Relaxed structures from a DFT study of W(CO)6 adsorbed on bare Rh(111)

They can include metastable forms and reference structures, such as a clean host or a free molecule. Learned potentials proposed many of the starting structures, and made any amorphous part.

A slab (C6O6Rh64W), relaxed in r2SCAN+rVV10 with the first 32 atoms held:
77
Lattice="10.7142 0 0 -5.3571 9.2788 0 0 0 27" pbc="T T F"
Rh 0 1.546 5
Rh 2.679 1.546 5
Rh 5.357 1.546 5
Rh 8.036 1.546 5
Rh -1.339 3.866 5
Rh 1.339 3.866 5
Rh 4.018 3.866 5
Rh 6.696 3.866 5
Rh -2.679 6.186 5
Rh 0 6.186 5
Rh 2.679 6.186 5
Rh 5.357 6.186 5
Rh -4.018 8.506 5
Rh -1.339 8.506 5
Rh 1.339 8.506 5
Rh 4.018 8.506 5
Rh 1.339 0.773 7.187
Rh 4.018 0.773 7.187
Rh 6.696 0.773 7.187
Rh 9.375 0.773 7.187
Rh 0 3.093 7.187
Rh 2.679 3.093 7.187
Rh 5.357 3.093 7.187
Rh 8.036 3.093 7.187
Rh -1.339 5.413 7.187
Rh 1.339 5.413 7.187
Rh 4.018 5.413 7.187
Rh 6.696 5.413 7.187
Rh -2.679 7.732 7.187
Rh 0 7.732 7.187
Rh 2.679 7.732 7.187
Rh 5.357 7.732 7.187
Rh -0.004 0.007 9.326
Rh 2.674 0.003 9.332
Rh 8.03 0.002 9.334
Rh 4.014 2.314 9.333
Rh 6.697 2.314 9.338
Rh -0.004 4.641 9.341
Rh 5.353 4.642 9.328
Rh -2.675 4.656 9.325
Rh 2.668 4.655 9.324
Rh -4.009 6.96 9.328
Rh 4.002 6.961 9.329
Rh -0.004 9.274 9.341
Rh 1.344 2.324 9.351
Rh 9.365 2.323 9.356
Rh -1.332 6.963 9.366
Rh 1.326 6.962 9.367
Rh -0.008 1.521 11.476
Rh 2.641 1.577 11.526
Rh 5.345 1.608 11.471
Rh 8.057 1.575 11.529
Rh -1.376 3.877 11.549
Rh 4.012 3.886 11.478
Rh 6.688 3.886 11.481
Rh -2.732 6.2 11.494
Rh 2.716 6.192 11.497
Rh 5.347 6.184 11.482
Rh -4.049 8.499 11.467
Rh 4.037 8.493 11.468
Rh 1.361 3.873 11.551
Rh -1.369 8.525 11.611
Rh 1.353 8.516 11.608
Rh -0.004 6.211 11.674
C 0 4.509 12.924
C 3.757 0.086 13.417
C 6.914 0.1 13.402
O 2.995 0.954 13.742
O 7.668 0.98 13.718
W -0.014 8.011 13.832
O -0.011 4.336 14.098
C -1.433 6.818 14.723
C 1.418 6.83 14.718
O -2.222 6.183 15.248
O 2.215 6.202 15.239
C -0.011 9.182 15.47
O 5.346 0.636 16.345

A slab (C6O6Rh64W), relaxed in r2SCAN+rVV10 with the first 32 atoms held:
77
Lattice="10.7142 0 0 -5.3571 9.2788 0 0 0 27" pbc="T T F"
Rh 0 1.546 5
Rh 2.679 1.546 5
Rh 5.357 1.546 5
Rh 8.036 1.546 5
Rh -1.339 3.866 5
Rh 1.339 3.866 5
Rh 4.018 3.866 5
Rh 6.696 3.866 5
Rh -2.679 6.186 5
Rh 0 6.186 5
Rh 2.679 6.186 5
Rh 5.357 6.186 5
Rh -4.018 8.506 5
Rh -1.339 8.506 5
Rh 1.339 8.506 5
Rh 4.018 8.506 5
Rh 1.339 0.773 7.187
Rh 4.018 0.773 7.187
Rh 6.696 0.773 7.187
Rh 9.375 0.773 7.187
Rh 0 3.093 7.187
Rh 2.679 3.093 7.187
Rh 5.357 3.093 7.187
Rh 8.036 3.093 7.187
Rh -1.339 5.413 7.187
Rh 1.339 5.413 7.187
Rh 4.018 5.413 7.187
Rh 6.696 5.413 7.187
Rh -2.679 7.732 7.187
Rh 0 7.732 7.187
Rh 2.679 7.732 7.187
Rh 5.357 7.732 7.187
Rh 8.037 0 9.328
Rh 10.71 0.004 9.329
Rh 1.336 2.32 9.322
Rh 4.011 2.321 9.323
Rh 6.692 2.331 9.322
Rh -2.668 4.634 9.339
Rh 0.004 4.626 9.342
Rh 5.352 4.642 9.339
Rh -4.011 6.961 9.316
Rh -1.351 6.958 9.315
Rh 1.332 6.956 9.337
Rh 4.011 6.955 9.348
Rh -0.006 9.272 9.344
Rh -1.338 2.334 9.35
Rh 2.669 4.65 9.367
Rh -2.666 9.276 9.363
Rh 7.999 1.546 11.541
Rh 2.666 1.577 11.492
Rh 5.356 1.567 11.473
Rh 1.344 3.863 11.544
Rh 6.696 3.871 11.486
Rh -2.717 6.181 11.463
Rh 5.365 6.208 11.541
Rh -0.023 6.251 11.484
Rh -4.045 8.514 11.482
Rh -1.373 8.543 11.547
Rh 1.373 8.538 11.478
Rh 4.007 8.505 11.478
Rh 0.03 1.524 11.559
Rh 4.028 3.85 11.56
Rh -1.342 3.897 11.68
Rh 2.657 6.191 11.717
C 9.359 2.234 12.916
C 4.126 5.4 12.961
C -0.406 6.892 13.449
W 0.636 5.142 13.696
O -1.011 7.903 13.676
O 9.329 2.059 14.087
O 4.31 5.321 14.126
C 1.616 3.483 14.411
O 2.146 2.58 14.872
C -0.807 4.746 15.033
C 1.701 6.235 14.991
O 2.293 6.912 15.699
O -1.665 4.562 15.766

A slab (C6O6Rh64W), relaxed in r2SCAN+rVV10 with the first 32 atoms held:
77
Lattice="10.7142 0 0 -5.3571 9.2788 0 0 0 27" pbc="T T F"
Rh 0 1.546 5
Rh 2.679 1.546 5
Rh 5.357 1.546 5
Rh 8.036 1.546 5
Rh -1.339 3.866 5
Rh 1.339 3.866 5
Rh 4.018 3.866 5
Rh 6.696 3.866 5
Rh -2.679 6.186 5
Rh 0 6.186 5
Rh 2.679 6.186 5
Rh 5.357 6.186 5
Rh -4.018 8.506 5
Rh -1.339 8.506 5
Rh 1.339 8.506 5
Rh 4.018 8.506 5
Rh 1.339 0.773 7.187
Rh 4.018 0.773 7.187
Rh 6.696 0.773 7.187
Rh 9.375 0.773 7.187
Rh 0 3.093 7.187
Rh 2.679 3.093 7.187
Rh 5.357 3.093 7.187
Rh 8.036 3.093 7.187
Rh -1.339 5.413 7.187
Rh 1.339 5.413 7.187
Rh 4.018 5.413 7.187
Rh 6.696 5.413 7.187
Rh -2.679 7.732 7.187
Rh 0 7.732 7.187
Rh 2.679 7.732 7.187
Rh 5.357 7.732 7.187
Rh 2.674 0.002 9.335
Rh 5.353 0.002 9.336
Rh 8.031 0.005 9.339
Rh 10.709 0.002 9.337
Rh 1.334 2.323 9.336
Rh 4.013 2.322 9.335
Rh 6.692 2.322 9.337
Rh 9.37 2.321 9.337
Rh -0.004 4.643 9.337
Rh 2.674 4.643 9.337
Rh 5.352 4.643 9.337
Rh 8.031 4.642 9.333
Rh -1.343 6.962 9.337
Rh 1.333 6.961 9.339
Rh 4.015 6.961 9.339
Rh 6.691 6.962 9.337
Rh -0.004 1.551 11.49
Rh 2.671 1.551 11.491
Rh 5.346 1.55 11.49
Rh 8.028 1.551 11.502
Rh -1.349 3.871 11.485
Rh 1.334 3.867 11.49
Rh 4.008 3.868 11.49
Rh 6.691 3.872 11.485
Rh -2.686 6.188 11.486
Rh -0.008 6.191 11.503
Rh 2.671 6.189 11.49
Rh 5.35 6.19 11.502
Rh -4.024 8.513 11.49
Rh -1.349 8.514 11.49
Rh 1.331 8.511 11.489
Rh 4.011 8.511 11.49
O 8.026 1.891 14.349
O -0.3 6.034 14.34
O 5.631 6.028 14.354
C 8.027 2.915 14.864
C -1.185 5.521 14.857
C 6.52 5.518 14.866
W -2.685 4.653 15.951
C -1.24 3.824 17.144
C -2.683 6.318 17.146
C 6.593 3.821 17.154
O -0.441 3.366 17.819
O 5.8 3.362 17.834
O -2.682 7.239 17.821

A slab (C6O6Rh64W), relaxed in r2SCAN+rVV10 with the first 32 atoms held:
77
Lattice="10.7142 0 0 -5.3571 9.2788 0 0 0 27" pbc="T T F"
Rh 0 1.546 5
Rh 2.679 1.546 5
Rh 5.357 1.546 5
Rh 8.036 1.546 5
Rh -1.339 3.866 5
Rh 1.339 3.866 5
Rh 4.018 3.866 5
Rh 6.696 3.866 5
Rh -2.679 6.186 5
Rh 0 6.186 5
Rh 2.679 6.186 5
Rh 5.357 6.186 5
Rh -4.018 8.506 5
Rh -1.339 8.506 5
Rh 1.339 8.506 5
Rh 4.018 8.506 5
Rh 1.339 0.773 7.187
Rh 4.018 0.773 7.187
Rh 6.696 0.773 7.187
Rh 9.375 0.773 7.187
Rh 0 3.093 7.187
Rh 2.679 3.093 7.187
Rh 5.357 3.093 7.187
Rh 8.036 3.093 7.187
Rh -1.339 5.413 7.187
Rh 1.339 5.413 7.187
Rh 4.018 5.413 7.187
Rh 6.696 5.413 7.187
Rh -2.679 7.732 7.187
Rh 0 7.732 7.187
Rh 2.679 7.732 7.187
Rh 5.357 7.732 7.187
Rh 2.674 0.003 9.334
Rh 5.352 0.003 9.336
Rh 8.031 0.003 9.335
Rh 10.709 0.003 9.336
Rh 1.335 2.322 9.339
Rh 4.012 2.322 9.339
Rh 6.691 2.323 9.335
Rh 9.37 2.322 9.335
Rh -0.005 4.643 9.339
Rh 2.673 4.643 9.337
Rh 5.352 4.644 9.339
Rh 8.03 4.642 9.336
Rh -1.344 6.962 9.335
Rh 1.333 6.962 9.34
Rh 4.014 6.962 9.34
Rh 6.691 6.962 9.335
Rh -0.011 1.55 11.491
Rh 2.671 1.551 11.502
Rh 5.353 1.55 11.491
Rh 8.028 1.551 11.491
Rh -1.349 3.868 11.49
Rh 1.332 3.871 11.489
Rh 4.01 3.871 11.489
Rh 6.691 3.868 11.49
Rh -2.687 6.189 11.485
Rh -0.008 6.191 11.502
Rh 2.671 6.19 11.489
Rh 5.349 6.19 11.503
Rh -4.027 8.511 11.484
Rh -1.346 8.511 11.485
Rh 1.332 8.513 11.49
Rh 4.009 8.514 11.491
O -0.294 6.343 14.347
O 5.631 6.341 14.344
O 2.66 1.194 14.371
C 2.663 0.168 14.88
C -1.183 6.847 14.865
C 6.52 6.845 14.863
W -2.69 7.703 15.959
C -2.688 6.032 17.145
C -4.131 8.523 17.163
C -1.254 8.53 17.164
O -2.688 5.109 17.817
O -4.927 8.976 17.846
O -0.461 8.988 17.847

A slab (C6O6Rh64W), relaxed in r2SCAN+rVV10 with the first 32 atoms held:
77
Lattice="10.7142 0 0 -5.3571 9.2788 0 0 0 27" pbc="T T F"
Rh 0 1.546 5
Rh 2.679 1.546 5
Rh 5.357 1.546 5
Rh 8.036 1.546 5
Rh -1.339 3.866 5
Rh 1.339 3.866 5
Rh 4.018 3.866 5
Rh 6.696 3.866 5
Rh -2.679 6.186 5
Rh 0 6.186 5
Rh 2.679 6.186 5
Rh 5.357 6.186 5
Rh -4.018 8.506 5
Rh -1.339 8.506 5
Rh 1.339 8.506 5
Rh 4.018 8.506 5
Rh 1.339 0.773 7.187
Rh 4.018 0.773 7.187
Rh 6.696 0.773 7.187
Rh 9.375 0.773 7.187
Rh 0 3.093 7.187
Rh 2.679 3.093 7.187
Rh 5.357 3.093 7.187
Rh 8.036 3.093 7.187
Rh -1.339 5.413 7.187
Rh 1.339 5.413 7.187
Rh 4.018 5.413 7.187
Rh 6.696 5.413 7.187
Rh -2.679 7.732 7.187
Rh 0 7.732 7.187
Rh 2.679 7.732 7.187
Rh 5.357 7.732 7.187
Rh -0.001 0.02 9.345
Rh 2.668 0.008 9.314
Rh 8.033 0.001 9.336
Rh 6.683 2.313 9.324
Rh -2.672 4.635 9.327
Rh -0.007 4.633 9.326
Rh 2.666 4.641 9.337
Rh 5.348 4.638 9.316
Rh -4.017 6.97 9.326
Rh -1.332 6.97 9.341
Rh 3.999 6.954 9.314
Rh 1.332 2.322 9.357
Rh 4.023 2.309 9.352
Rh 9.373 2.315 9.363
Rh 1.333 6.979 9.358
Rh 0.004 9.277 9.355
Rh 5.304 1.606 11.534
Rh 8.011 1.599 11.524
Rh -1.373 3.921 11.486
Rh 4.024 3.906 11.471
Rh 6.687 3.901 11.465
Rh -2.704 6.181 11.48
Rh 2.703 6.178 11.5
Rh 5.36 6.179 11.475
Rh 4.104 8.446 11.483
Rh -3.986 8.472 11.48
Rh 2.679 1.535 11.552
Rh 1.323 3.897 11.555
Rh 0.015 6.191 11.559
Rh -1.362 8.513 11.553
Rh -0.059 1.525 11.678
Rh 1.395 8.524 11.747
C 1.374 2.333 12.926
C -0.061 7.669 12.975
C 6.86 0.986 13.33
W 8.77 0.24 13.609
O 5.802 1.485 13.649
O 1.48 2.389 14.102
O -0.225 7.646 14.143
C 5.158 8.726 14.37
C 9.19 1.912 14.64
O -4.612 8.305 14.858
O -1.336 2.902 15.183
C 2.585 8.552 15.188
O 2.128 7.983 16.065

A slab (C6O6Rh64W), relaxed in r2SCAN+rVV10 with the first 32 atoms held:
77
Lattice="10.7142 0 0 -5.3571 9.2788 0 0 0 27" pbc="T T F"
Rh 0 1.546 5
Rh 2.679 1.546 5
Rh 5.357 1.546 5
Rh 8.036 1.546 5
Rh -1.339 3.866 5
Rh 1.339 3.866 5
Rh 4.018 3.866 5
Rh 6.696 3.866 5
Rh -2.679 6.186 5
Rh 0 6.186 5
Rh 2.679 6.186 5
Rh 5.357 6.186 5
Rh -4.018 8.506 5
Rh -1.339 8.506 5
Rh 1.339 8.506 5
Rh 4.018 8.506 5
Rh 1.339 0.773 7.187
Rh 4.018 0.773 7.187
Rh 6.696 0.773 7.187
Rh 9.375 0.773 7.187
Rh 0 3.093 7.187
Rh 2.679 3.093 7.187
Rh 5.357 3.093 7.187
Rh 8.036 3.093 7.187
Rh -1.339 5.413 7.187
Rh 1.339 5.413 7.187
Rh 4.018 5.413 7.187
Rh 6.696 5.413 7.187
Rh -2.679 7.732 7.187
Rh 0 7.732 7.187
Rh 2.679 7.732 7.187
Rh 5.357 7.732 7.187
Rh 8.055 -0.001 9.333
Rh -1.335 2.314 9.34
Rh 1.346 2.325 9.341
Rh 4.013 2.32 9.333
Rh 6.687 2.319 9.313
Rh -2.674 4.643 9.325
Rh 0.013 4.629 9.339
Rh 5.345 4.645 9.334
Rh 2.677 4.65 9.343
Rh 4.004 6.949 9.338
Rh 1.339 6.966 9.328
Rh 6.692 6.962 9.339
Rh -0.021 9.276 9.323
Rh 5.356 9.276 9.347
Rh -1.331 6.962 9.352
Rh -2.687 9.277 9.356
Rh 2.678 1.551 11.549
Rh 5.368 1.593 11.474
Rh 1.34 3.812 11.514
Rh -1.38 3.893 11.48
Rh 4.032 3.869 11.488
Rh 6.687 3.877 11.476
Rh -2.716 6.154 11.483
Rh -0.066 6.156 11.524
Rh 5.323 6.199 11.494
Rh 1.318 8.619 11.45
Rh -0.026 1.565 11.559
Rh 8.004 1.585 11.571
Rh 2.636 6.206 11.638
Rh -4.026 8.472 11.576
Rh 4.005 8.488 11.588
Rh -1.289 8.479 11.669
C 2.661 0.003 12.931
C 9.385 0.799 12.936
C 1.46 5.43 13.273
O 1.516 4.271 13.635
W 0.994 7.438 13.57
O 2.603 0.054 14.111
O 9.355 0.799 14.116
C 5.962 0.007 14.401
C -0.604 6.808 14.615
O 5.752 1.001 14.922
C 2.362 7.257 15.055
O -1.533 6.42 15.159
O 3.167 7.147 15.857

A slab (C6O6Rh64W), relaxed in rev-vdW-DF2 with the first 32 atoms held:
77
Lattice="10.7806 0 0 -5.3903 9.3363 0 0 0 27.1674" pbc="T T F"
Rh 0 1.556 5.031
Rh 2.696 1.556 5.031
Rh 5.39 1.556 5.031
Rh 8.086 1.556 5.031
Rh -1.347 3.89 5.031
Rh 1.347 3.89 5.031
Rh 4.043 3.89 5.031
Rh 6.737 3.89 5.031
Rh -2.696 6.224 5.031
Rh 0 6.224 5.031
Rh 2.696 6.224 5.031
Rh 5.39 6.224 5.031
Rh -4.043 8.559 5.031
Rh -1.347 8.559 5.031
Rh 1.347 8.559 5.031
Rh 4.043 8.559 5.031
Rh 1.347 0.778 7.232
Rh 4.043 0.778 7.232
Rh 6.737 0.778 7.232
Rh 9.433 0.778 7.232
Rh 0 3.112 7.232
Rh 2.696 3.112 7.232
Rh 5.39 3.112 7.232
Rh 8.086 3.112 7.232
Rh -1.347 5.447 7.232
Rh 1.347 5.447 7.232
Rh 4.043 5.447 7.232
Rh 6.738 5.447 7.232
Rh -2.696 7.78 7.232
Rh 0 7.78 7.232
Rh 2.696 7.78 7.232
Rh 5.39 7.78 7.232
Rh 2.689 0.003 9.396
Rh 5.384 0.003 9.396
Rh 8.08 0.003 9.398
Rh 10.774 0.003 9.399
Rh 1.342 2.337 9.396
Rh 4.037 2.338 9.398
Rh 6.732 2.337 9.397
Rh 9.427 2.337 9.397
Rh -0.006 4.672 9.398
Rh 2.69 4.671 9.398
Rh 5.384 4.671 9.398
Rh 8.08 4.672 9.397
Rh -1.353 7.005 9.398
Rh 1.341 7.005 9.398
Rh 4.037 7.006 9.398
Rh 6.732 7.006 9.396
Rh -0.007 1.563 11.563
Rh 2.686 1.559 11.563
Rh 5.384 1.559 11.563
Rh 8.077 1.562 11.563
Rh -1.357 3.894 11.563
Rh 1.339 3.893 11.561
Rh 4.035 3.895 11.569
Rh 6.731 3.894 11.563
Rh -2.706 6.228 11.563
Rh -0.008 6.229 11.569
Rh 2.688 6.229 11.562
Rh 5.384 6.229 11.561
Rh -4.049 8.562 11.563
Rh -1.356 8.565 11.563
Rh 1.339 8.563 11.561
Rh 4.035 8.563 11.569
O 4.031 3.886 14.658
O -0.017 6.219 14.66
O 4.021 8.548 14.69
C 3.533 4.734 15.258
C 0.968 6.212 15.259
C 3.527 7.69 15.28
W 2.67 6.202 16.408
C 1.827 4.737 17.579
C 4.34 6.193 17.608
C 1.825 7.641 17.609
O 1.356 3.918 18.236
O 5.271 6.187 18.284
O 1.352 8.444 18.284

A slab (C6O6Rh64W), relaxed in vdW-DF2 with the first 32 atoms held:
77
Lattice="11.1738 0 0 -5.5869 9.6768 0 0 0 28.1583" pbc="T T F"
Rh 0 1.612 5.215
Rh 2.794 1.612 5.215
Rh 5.587 1.612 5.215
Rh 8.381 1.612 5.215
Rh -1.396 4.032 5.215
Rh 1.396 4.032 5.215
Rh 4.19 4.032 5.215
Rh 6.983 4.032 5.215
Rh -2.794 6.451 5.215
Rh 0 6.451 5.215
Rh 2.794 6.451 5.215
Rh 5.587 6.451 5.215
Rh -4.19 8.871 5.215
Rh -1.396 8.871 5.215
Rh 1.396 8.871 5.215
Rh 4.19 8.871 5.215
Rh 1.396 0.806 7.495
Rh 4.19 0.806 7.495
Rh 6.983 0.806 7.495
Rh 9.777 0.806 7.495
Rh 0 3.226 7.495
Rh 2.794 3.226 7.495
Rh 5.587 3.226 7.495
Rh 8.381 3.226 7.495
Rh -1.396 5.645 7.495
Rh 1.396 5.645 7.495
Rh 4.19 5.645 7.495
Rh 6.983 5.645 7.495
Rh -2.794 8.064 7.495
Rh 0 8.064 7.495
Rh 2.794 8.064 7.495
Rh 5.587 8.064 7.495
Rh 2.788 0.003 9.735
Rh 5.581 0.003 9.735
Rh 8.376 0.003 9.737
Rh 11.168 0.003 9.738
Rh 1.391 2.422 9.735
Rh 4.185 2.423 9.737
Rh 6.978 2.422 9.736
Rh 9.772 2.422 9.736
Rh -0.006 4.842 9.737
Rh 2.789 4.841 9.736
Rh 5.581 4.841 9.737
Rh 8.375 4.842 9.736
Rh -1.402 7.261 9.738
Rh 1.39 7.261 9.736
Rh 4.185 7.262 9.736
Rh 6.978 7.261 9.735
Rh -0.007 1.62 11.984
Rh 2.784 1.616 11.984
Rh 5.58 1.615 11.984
Rh 8.372 1.619 11.984
Rh -1.406 4.035 11.984
Rh 1.388 4.034 11.981
Rh 4.182 4.037 11.989
Rh 6.977 4.036 11.984
Rh -2.804 6.455 11.984
Rh -0.008 6.456 11.988
Rh 2.786 6.456 11.98
Rh 5.58 6.455 11.981
Rh -4.196 8.874 11.984
Rh -1.405 8.877 11.984
Rh 1.387 8.876 11.981
Rh 4.182 8.875 11.989
O 4.123 4.107 15.235
O 0.067 6.442 15.189
O 4.143 8.798 15.182
C 3.637 4.96 15.841
C 1.04 6.457 15.808
C 3.646 7.962 15.803
W 2.767 6.479 16.994
C 1.903 5.015 18.225
C 4.472 6.494 18.218
C 1.901 7.983 18.173
O 1.424 8.809 18.819
O 1.43 4.213 18.902
O 5.407 6.501 18.89

A slab (C6O6Rh64W), relaxed in rev-vdW-DF2 with the first 32 atoms held:
77
Lattice="10.7806 0 0 -5.3903 9.3363 0 0 0 27.1674" pbc="T T F"
Rh 0 1.556 5.031
Rh 2.696 1.556 5.031
Rh 5.39 1.556 5.031
Rh 8.086 1.556 5.031
Rh -1.347 3.89 5.031
Rh 1.347 3.89 5.031
Rh 4.043 3.89 5.031
Rh 6.737 3.89 5.031
Rh -2.696 6.224 5.031
Rh 0 6.224 5.031
Rh 2.696 6.224 5.031
Rh 5.39 6.224 5.031
Rh -4.043 8.559 5.031
Rh -1.347 8.559 5.031
Rh 1.347 8.559 5.031
Rh 4.043 8.559 5.031
Rh 1.347 0.778 7.232
Rh 4.043 0.778 7.232
Rh 6.737 0.778 7.232
Rh 9.433 0.778 7.232
Rh 0 3.112 7.232
Rh 2.696 3.112 7.232
Rh 5.39 3.112 7.232
Rh 8.086 3.112 7.232
Rh -1.347 5.447 7.232
Rh 1.347 5.447 7.232
Rh 4.043 5.447 7.232
Rh 6.738 5.447 7.232
Rh -2.696 7.78 7.232
Rh 0 7.78 7.232
Rh 2.696 7.78 7.232
Rh 5.39 7.78 7.232
Rh 8.103 0 9.392
Rh -1.345 2.33 9.399
Rh 1.354 2.341 9.402
Rh 4.038 2.335 9.393
Rh 6.729 2.334 9.375
Rh -2.693 4.672 9.385
Rh 0.011 4.66 9.399
Rh 2.692 4.68 9.405
Rh 5.378 4.675 9.393
Rh -1.342 7.006 9.415
Rh 1.347 7.01 9.39
Rh 4.029 6.994 9.4
Rh 6.733 7.005 9.4
Rh -2.703 9.334 9.412
Rh -0.023 9.335 9.384
Rh 5.39 9.333 9.408
Rh 5.402 1.601 11.546
Rh -1.387 3.915 11.55
Rh 6.729 3.9 11.549
Rh 1.327 8.669 11.523
Rh -0.026 1.572 11.626
Rh 2.697 1.559 11.618
Rh 8.058 1.592 11.64
Rh 1.348 3.833 11.583
Rh 4.058 3.892 11.558
Rh -2.729 6.193 11.556
Rh -0.06 6.196 11.602
Rh 5.358 6.237 11.566
Rh -4.048 8.525 11.644
Rh 2.655 6.242 11.707
Rh -1.298 8.532 11.736
Rh 4.031 8.543 11.658
C 2.677 0.006 13.011
C 9.446 0.805 13.017
C 1.449 5.464 13.341
O 1.498 4.302 13.721
W 1.017 7.483 13.661
O 2.621 0.054 14.199
O 9.424 0.81 14.205
C 0.658 9.312 14.558
C -0.556 6.846 14.755
O 5.854 0.957 15.126
C 2.434 7.271 15.1
O -1.47 6.452 15.336
O 3.27 7.143 15.88

A slab (C6O6Rh64W), relaxed in vdW-DF2 with the first 32 atoms held:
77
Lattice="11.1738 0 0 -5.5869 9.6768 0 0 0 28.1583" pbc="T T F"
Rh 0 1.612 5.215
Rh 2.794 1.612 5.215
Rh 5.587 1.612 5.215
Rh 8.381 1.612 5.215
Rh -1.396 4.032 5.215
Rh 1.396 4.032 5.215
Rh 4.19 4.032 5.215
Rh 6.983 4.032 5.215
Rh -2.794 6.451 5.215
Rh 0 6.451 5.215
Rh 2.794 6.451 5.215
Rh 5.587 6.451 5.215
Rh -4.19 8.871 5.215
Rh -1.396 8.871 5.215
Rh 1.396 8.871 5.215
Rh 4.19 8.871 5.215
Rh 1.396 0.806 7.495
Rh 4.19 0.806 7.495
Rh 6.983 0.806 7.495
Rh 9.777 0.806 7.495
Rh 0 3.226 7.495
Rh 2.794 3.226 7.495
Rh 5.587 3.226 7.495
Rh 8.381 3.226 7.495
Rh -1.396 5.645 7.495
Rh 1.396 5.645 7.495
Rh 4.19 5.645 7.495
Rh 6.983 5.645 7.495
Rh -2.794 8.064 7.495
Rh 0 8.064 7.495
Rh 2.794 8.064 7.495
Rh 5.587 8.064 7.495
Rh 8.384 0.002 9.747
Rh 11.171 0.001 9.744
Rh 1.401 2.416 9.717
Rh 4.186 2.419 9.736
Rh 6.975 2.418 9.712
Rh 9.777 2.413 9.737
Rh -2.796 4.845 9.724
Rh 0.002 4.825 9.713
Rh 5.575 4.848 9.733
Rh 2.786 4.854 9.74
Rh -4.192 7.265 9.737
Rh 1.385 7.267 9.74
Rh 4.172 7.259 9.736
Rh 2.786 0.002 9.754
Rh -1.395 7.272 9.752
Rh -0.014 9.673 9.751
Rh 8.345 1.647 12.05
Rh 5.601 1.663 11.957
Rh 1.398 4.016 11.956
Rh 6.974 4.044 11.971
Rh -1.421 4.079 11.961
Rh 4.176 4.055 11.982
Rh -2.822 6.418 11.973
Rh -0.029 6.425 12.014
Rh 5.565 6.473 11.982
Rh 1.361 8.918 12.031
Rh -0.021 1.665 12.057
Rh 2.782 1.651 12.05
Rh 2.781 6.481 12.056
Rh -4.19 8.845 12.071
Rh 4.198 8.864 12.067
Rh -1.362 8.847 12.192
C 2.779 0.018 13.474
C 9.838 0.806 13.465
W 0.791 7.547 14.28
O 2.692 0.108 14.657
O 9.797 0.806 14.65
C 0.565 5.509 14.73
C 0.982 9.582 14.752
O 6.627 0.972 15.192
O 0.448 4.441 15.156
C 2.49 7.342 15.401
C -0.628 7.664 15.761
O 3.479 7.232 15.99
O -1.464 7.711 16.554
